Relaxed crystal structures

Cu2MnSn (Fm-3m), relaxed in r2SCAN:
{"group": "Fm-3m", "cell": {"a": 6.2}, "sites": [["Cu", "8c", 0.25, 0.25, 0.25], ["Mn", "4a", 0, 0, 0], ["Sn", "4b", 0.5, 0.5, 0.5]]}
